Relaxed structures from a DFT study of gaseous SnMeBr; name: bromo(methyl)tin

They can include metastable forms and fragments. An ion may have rearranged or come apart. Learned potentials proposed many of the starting structures.

The neutral form of SnMeBr (1 Br, 1 C, 3 H and 1 Sn atoms, singlet), relaxed in ωB97X-D3(BJ):
6
pbc="F F F"
Sn -1.306 -0.994 0.253
C 0.087 0.662 0.226
H 0.29 0.944 -0.811
H -0.291 1.531 0.769
H 1.034 0.342 0.668
Br 0.187 -2.485 -1.105

The cation of SnMeBr (1 Br, 1 C, 3 H and 1 Sn atoms, charge +1, doublet), relaxed in ωB97X-D3(BJ):
6
pbc="F F F"
Sn -1.085 -1.04 0.125
C 0.141 0.781 0.251
H 0.293 1.054 -0.795
H -0.401 1.528 0.824
H 1.056 0.436 0.736
Br -0.004 -2.759 -1.141

The anion of SnMeBr (1 Br, 1 C, 3 H and 1 Sn atoms, charge -1, doublet), relaxed in ωB97X-D3(BJ):
6
pbc="F F F"
Sn -1.368 -0.993 0.286
C 0.101 0.671 0.232
H 0.3 0.97 -0.801
H -0.296 1.534 0.78
H 1.045 0.365 0.692
Br 0.218 -2.548 -1.188
